Relaxed crystal structures

GdIr2Be2 (I4/mmm), relaxed in r2SCAN:
{"group": "I4/mmm", "cell": {"a": 4.152, "c": 8.899}, "sites": [["Gd", "2a", 0, 0, 0], ["Ir", "4d", 0, 0.5, 0.25], ["Be", "4e", 0, 0, 0.3462]]}
